Relaxed surfaces of AgAu11Be6O24 (C2/m)

Miller indices refer to the conventional cell with roughly a = 12.1 Å, b = 9.5 Å, c = 10.2 Å, beta = 119.6°. A slab's termination, or an adsorbate's site, needn't be the most stable one. Unless it was free, the lattice is the bulk crystal's, which may come from another functional.

A (201) slab (3 Ag, 33 Au, 18 Be and 72 O atoms), relaxed in r2SCAN+rVV10:
126
Lattice="9.4541 0 0 4.7271 14.1739 0 0 0 25.7406" pbc="T T F"
O 1.392 0.981 7.928
O 8.066 3.763 7.931
O 6.123 5.707 7.942
O 3.314 8.495 7.939
O 10.837 10.428 7.935
O 8.055 13.212 7.932
O 8.058 0.978 8.004
O 1.401 3.773 8.007
O 3.331 5.725 8.03
O 6.115 8.481 8.012
O 8.054 10.423 8.009
O 10.842 13.212 8.008
Be 7.088 0.009 8.739
Be 7.083 9.456 8.744
Be 2.382 4.735 8.751
Au 0.093 0.071 9.001
Au 2.3 2.28 9.003
Au 7.154 2.467 9.006
Au 9.365 4.673 9.005
Ag 4.832 4.807 9.027
Au 7.024 6.997 9.012
Au 2.415 7.193 9.019
Au 4.624 9.393 9.006
Au 9.541 9.521 9.013
Au 11.75 11.725 9.006
Au 7.148 11.913 9.006
Au 9.355 14.12 9.006
O 6.218 0.878 9.927
O 3.226 3.864 9.919
O 10.94 5.608 9.941
O 7.956 8.582 9.936
O 6.213 10.324 9.926
O 12.687 13.312 9.926
O 3.307 0.957 10.086
O 6.148 3.766 10.099
O 8.038 5.676 10.088
O 10.858 8.516 10.103
O 12.764 10.407 10.087
O 6.137 13.234 10.086
Be 2.359 0.008 10.961
Be 7.091 0.008 11.01
Be 2.363 4.724 11.009
Be 7.092 4.719 10.96
Be 7.084 9.461 11.019
Be 11.813 9.466 10.973
O 1.386 0.981 11.828
O 8.065 0.979 11.823
O 1.389 3.756 11.827
O 8.07 3.756 11.833
O 3.341 5.698 11.816
O 6.114 5.696 11.818
O 3.338 8.482 11.827
O 6.112 8.477 11.821
O 8.049 10.442 11.819
O 10.854 10.449 11.829
O 8.058 13.207 11.826
O 10.847 13.208 11.823
Au 4.725 0.004 12.866
Au 9.454 0.01 12.876
Au 2.364 2.367 12.87
Au 7.091 2.367 12.87
Au 4.728 4.725 12.865
Au 9.457 4.73 12.875
Au 2.37 7.09 12.871
Au 7.085 7.086 12.868
Au 4.727 9.454 12.87
Ag 9.454 9.454 12.87
Au 7.084 11.818 12.87
Au 11.823 11.822 12.873
O 3.338 0.978 13.914
O 6.111 0.978 13.908
O 3.341 3.753 13.913
O 6.116 3.755 13.918
O 8.062 5.7 13.918
O 10.85 5.701 13.915
O 8.055 8.459 13.912
O 10.86 8.466 13.921
O 6.117 10.426 13.913
O 12.797 10.431 13.919
O 6.113 13.21 13.925
O 12.795 13.212 13.923
Be 2.364 0.011 14.731
Be 7.091 4.727 14.731
Be 11.824 9.447 14.721
Be 7.089 0.015 14.78
Be 2.368 4.726 14.779
Be 7.095 9.442 14.768
O 8.033 0.968 15.641
O 8.05 10.392 15.637
O 1.42 3.777 15.655
O 3.317 5.674 15.655
O 6.144 8.501 15.653
O 10.87 13.232 15.653
O 1.501 0.87 15.821
O 7.963 3.856 15.814
O 6.221 5.596 15.815
O 3.241 8.584 15.815
O 10.953 10.326 15.805
O 7.968 13.3 15.8
Au 4.816 0.061 16.736
Au 7.027 2.268 16.735
Au 2.427 2.454 16.738
Au 4.634 4.663 16.74
Au 9.553 4.788 16.735
Au 11.76 6.995 16.734
Au 7.158 7.183 16.734
Au 9.367 9.387 16.728
Au 4.83 9.515 16.735
Au 7.039 11.715 16.722
Au 11.884 11.911 16.728
Ag 14.076 14.101 16.714
Be 2.345 -0.001 16.989
Be 7.093 4.725 17.002
Be 11.825 9.452 16.997
O 3.326 0.961 17.733
O 6.123 3.756 17.736
O 8.066 5.696 17.733
O 10.854 8.485 17.732
O 12.793 10.427 17.728
O 6.123 13.183 17.711
O 6.115 0.971 17.809
O 3.335 3.753 17.812
O 10.853 5.696 17.808
O 8.071 8.48 17.806
O 6.14 10.413 17.802
O 12.785 13.201 17.799

A (111) slab (3 Ag, 33 Au, 18 Be and 72 O atoms), relaxed in r2SCAN+rVV10 with the first 50 atoms held:
126
Lattice="7.6725 0 0 1.8656 13.7668 0 0 0 28.6027" pbc="T T F"
O 4.505 5.01 11.642
Au 7.672 3.248 11.822
O 2.805 9.822 11.826
Au 4.774 10.128 11.813
O 6.743 10.43 11.797
O 3.174 1.482 11.988
Be 2.387 8.308 12.213
O 8.444 8.295 12.267
O 6.755 13.113 12.451
Au 7.673 6.492 12.618
Au 4.783 13.374 12.61
O 2.823 13.628 12.77
Be 5.287 4.676 13.019
O 6.904 4.688 12.971
O 4.519 11.5 13.235
O 0.944 2.549 13.431
Au 2.912 2.852 13.411
O 4.881 3.154 13.392
Au 7.681 9.735 13.411
O 3.171 7.97 13.587
Be 0.538 1.028 13.804
O 6.593 1.015 13.851
O 4.867 5.842 14.052
Au 2.908 6.096 14.213
Au 7.69 12.978 14.204
O 0.935 6.357 14.372
Be 5.303 11.162 14.609
O 6.919 11.175 14.556
O 2.651 4.221 14.834
Au 5.825 2.455 15
O 8.62 9.04 15.025
Au 2.916 9.342 15.009
O 4.885 9.648 14.996
O 1.32 0.693 15.181
Be 8.198 7.526 15.412
O 6.585 7.524 15.465
O 4.89 12.327 15.652
Ag 5.825 5.703 15.805
Au 2.921 12.587 15.805
O 8.625 12.846 15.958
O 5.064 3.882 16.146
Be 3.451 3.88 16.199
O 2.657 10.713 16.43
O 6.764 1.758 16.614
Au 1.06 2.064 16.602
O 3.029 2.367 16.586
Au 5.824 8.951 16.611
O 1.326 7.186 16.776
Be 6.347 0.244 17.001
O 4.731 0.231 17.055
O 9.274 13.497 6.904
Au 0.846 1.25 6.972
O 7.271 9.371 7.318
O 2 2.732 7.498
O 1.27 7.323 7.639
Au 7.043 7.458 7.852
O 5.15 7.879 8.007
Be 8.952 12.788 8.194
O 7.112 5.452 8.256
O 4.96 10.389 8.427
Au 6.802 10.769 8.546
O 8.771 11.283 8.538
Be 3.079 2.195 8.574
Au 1.371 4.302 8.647
O 4.74 2.286 8.669
Be 4.49 8.99 8.963
O 2.839 9.083 9.032
O 6.739 0.131 9.262
Au 4.762 0.386 9.378
O 2.818 0.816 9.388
Au 2.005 7.332 9.44
O 2.764 3.273 9.864
Be 7.18 5.468 9.869
O 6.453 12.24 9.945
Au 4.727 3.673 10.144
O 1.141 5.621 10.053
O 6.701 3.942 10.238
Au 1.987 10.526 10.156
O 5.1 8.742 10.458
Be 2.336 1.745 10.623
O 0.752 1.812 10.685
O 6.716 6.624 10.861
Ag 9.53 13.749 11.019
Au 4.784 6.895 11.065
O 2.841 7.173 11.229
O 8.803 11.91 11.316
Be 7.177 11.93 11.365
O 3.03 5.027 17.247
Au 1.067 5.307 17.388
Au 5.835 12.184 17.395
O 6.785 5.567 17.559
Be 3.438 10.395 17.829
O 5.06 10.388 17.756
O 0.793 3.446 17.999
Au 3.923 1.659 18.208
O 6.766 8.251 18.217
Au 8.735 8.554 18.192
O 3.025 8.858 18.209
O 8.997 13.681 18.391
O 4.743 6.696 18.601
Be 6.347 6.735 18.565
O 3.071 11.559 18.87
Au 3.97 4.896 19.01
Au 8.798 11.796 19.003
O 6.803 12.018 19.146
O 3.156 3.108 19.354
Be 1.526 3.196 19.441
O 8.502 9.923 19.641
O 4.828 0.883 19.832
Au 6.763 1.314 19.817
Au 3.924 8.045 19.81
O 0.994 1.749 19.895
O 7.121 6.375 19.968
Be 6.312 13.152 20.08
O 1.01 4.225 20.506
Au 2.121 0.382 20.642
Au 6.782 4.461 20.593
O 4.879 4.866 20.725
Ag 4.152 11.086 20.761
Be 1.554 9.309 20.901
O 3.089 9.368 21.029
O 5.27 12.755 21.134
O 6.44 2.656 21.192
O 4.855 7.285 21.337
Au 6.747 7.715 21.364
O 8.41 8.478 21.866

A (201) slab (5 Ag, 55 Au, 30 Be and 120 O atoms), relaxed in r2SCAN+rVV10 with the first 72 atoms held:
210
Lattice="9.4541 0 0 4.7271 14.1739 0 0 0 33.2892" pbc="T T F"
O 3.34 0.982 13.917
O 6.114 0.982 13.917
O 3.342 3.752 13.914
O 6.112 3.752 13.914
O 8.063 5.702 13.911
O 10.845 5.702 13.911
O 8.06 8.462 13.91
O 10.849 8.462 13.91
O 6.113 10.429 13.918
O 12.796 10.429 13.918
O 6.11 13.207 13.928
O 12.798 13.207 13.928
Be 7.092 9.444 14.749
Be 11.817 9.444 14.749
Be 2.363 0.01 14.766
Be 7.092 0.01 14.766
Be 2.366 4.727 14.757
Be 7.088 4.727 14.757
O 1.394 0.992 15.605
O 8.06 0.992 15.605
O 1.391 3.752 15.604
O 8.063 3.752 15.604
O 3.342 5.702 15.601
O 6.112 5.702 15.601
O 3.34 8.472 15.598
O 6.114 8.472 15.598
O 8.071 10.421 15.587
O 10.837 10.421 15.587
O 8.069 13.199 15.597
O 10.84 13.199 15.597
Ag 0 0 16.645
Au 4.727 0 16.645
Au 9.454 4.726 16.647
Au 2.364 7.087 16.645
Au 7.091 7.087 16.645
Au 4.727 9.448 16.642
Au 9.454 9.445 16.638
Au 7.094 11.808 16.638
Au 11.814 11.808 16.638
Au 2.367 2.366 16.652
Au 7.087 2.366 16.652
Au 4.727 4.729 16.651
O 3.342 0.975 17.692
O 6.113 0.975 17.692
O 3.344 3.753 17.702
O 6.11 3.753 17.702
O 8.067 5.701 17.691
O 10.841 5.701 17.691
O 8.069 8.472 17.689
O 10.839 8.472 17.689
O 6.118 10.422 17.685
O 12.79 10.422 17.685
O 6.121 13.182 17.684
O 12.787 13.182 17.684
Be 2.364 4.73 18.541
Be 7.09 4.73 18.541
Be 7.093 9.447 18.532
Be 11.815 9.447 18.532
Be 7.09 14.164 18.523
Be 11.819 14.164 18.523
O 1.383 0.967 19.362
O 8.071 0.967 19.362
O 1.385 3.745 19.371
O 8.069 3.745 19.371
O 3.333 5.712 19.379
O 6.121 5.712 19.379
O 3.336 8.472 19.378
O 6.118 8.472 19.378
O 8.069 10.422 19.375
O 10.839 10.422 19.375
O 8.067 13.192 19.372
O 10.841 13.192 19.372
O 1.397 0.973 7.93
O 8.06 3.767 7.93
O 6.124 5.707 7.94
O 3.308 8.5 7.939
O 10.842 10.425 7.935
O 8.051 13.219 7.933
O 8.06 0.979 8.004
O 1.399 3.771 8.005
O 3.328 5.726 8.026
O 6.115 8.482 8.008
O 8.055 10.426 8.005
O 10.842 13.213 8.007
Be 7.088 0.01 8.738
Be 2.38 4.735 8.748
Be 7.084 9.457 8.74
Au 0.093 0.07 9.001
Au 2.3 2.279 9.001
Au 7.152 2.467 9.004
Au 9.363 4.673 9.002
Ag 4.83 4.807 9.023
Au 7.025 6.998 9.009
Au 2.412 7.194 9.017
Au 4.625 9.394 9.002
Au 9.541 9.522 9.01
Au 11.752 11.726 9.005
Au 7.147 11.914 9.004
Au 9.356 14.121 9.006
O 6.219 0.877 9.924
O 3.225 3.863 9.913
O 10.939 5.606 9.935
O 7.955 8.585 9.929
O 6.212 10.324 9.918
O 12.688 13.312 9.923
O 3.308 0.958 10.085
O 6.146 3.768 10.094
O 8.038 5.678 10.084
O 10.856 8.516 10.101
O 12.766 10.408 10.083
O 6.138 13.233 10.085
Be 2.36 0.008 10.966
Be 7.091 0.008 11.015
Be 2.363 4.722 11.01
Be 7.091 4.721 10.961
Be 7.084 9.465 11.02
Be 11.814 9.467 10.973
O 1.387 0.979 11.828
O 8.066 0.979 11.823
O 1.389 3.754 11.823
O 8.067 3.755 11.827
O 3.341 5.698 11.811
O 6.114 5.698 11.815
O 3.337 8.483 11.823
O 6.113 8.48 11.819
O 8.045 10.449 11.812
O 10.857 10.454 11.82
O 8.059 13.21 11.828
O 10.848 13.209 11.825
Au 4.725 0.006 12.871
Au 9.456 0.008 12.878
Au 2.363 2.365 12.871
Au 7.091 2.369 12.871
Au 4.729 4.725 12.863
Au 9.453 4.729 12.869
Au 2.366 7.092 12.864
Au 7.088 7.088 12.864
Au 4.724 9.454 12.87
Ag 9.455 9.462 12.864
Au 7.082 11.821 12.871
Au 11.825 11.819 12.873
Au 2.357 2.355 20.416
Au 7.099 2.352 20.418
Ag 4.726 4.712 20.425
Au 9.457 4.72 20.419
Au 2.361 7.082 20.425
Au 7.093 7.086 20.425
Au 4.728 9.445 20.42
Au 9.452 9.448 20.426
Au 7.091 11.805 20.419
Au 11.818 11.809 20.418
Au 4.725 14.166 20.411
Au 9.457 14.168 20.418
O 3.333 0.965 21.464
O 6.122 0.964 21.461
O 3.324 3.72 21.469
O 6.136 3.725 21.477
O 8.069 5.694 21.47
O 10.844 5.691 21.466
O 8.067 8.476 21.474
O 10.841 8.476 21.478
O 6.114 10.419 21.462
O 12.792 10.42 21.466
O 6.115 13.195 21.466
O 12.794 13.195 21.461
Be 2.367 4.707 22.316
Be 7.098 4.709 22.269
Be 7.091 9.453 22.328
Be 11.818 9.451 22.279
Be 7.09 14.166 22.274
Be 11.821 14.166 22.324
O 8.044 0.941 23.204
O 1.415 3.766 23.206
O 3.325 5.658 23.188
O 6.143 8.496 23.205
O 8.035 10.406 23.195
O 10.873 13.216 23.204
O 1.494 0.862 23.367
O 7.969 3.85 23.371
O 6.226 5.589 23.36
O 3.242 8.567 23.354
O 10.957 10.31 23.376
O 7.962 13.297 23.365
Au 4.825 0.053 24.283
Au 7.034 2.26 24.286
Au 2.429 2.448 24.284
Au 4.64 4.652 24.279
Au 9.556 4.78 24.287
Au 11.769 6.98 24.272
Au 7.156 7.176 24.28
Ag 9.351 9.367 24.266
Au 4.818 9.501 24.287
Au 7.029 11.707 24.285
Au 11.881 11.895 24.288
Au 14.088 14.104 24.288
Be 7.098 4.717 24.55
Be 11.802 9.439 24.541
Be 7.093 14.164 24.551
O 3.339 0.961 25.282
O 6.126 3.748 25.284
O 8.066 5.692 25.281
O 10.853 8.448 25.263
O 8.057 8.467 25.35
O 12.782 10.403 25.284
O 6.122 13.195 25.285
O 6.13 0.955 25.356
O 3.339 3.749 25.354
O 10.873 5.674 25.35
O 6.122 10.407 25.359
O 12.784 13.201 25.359
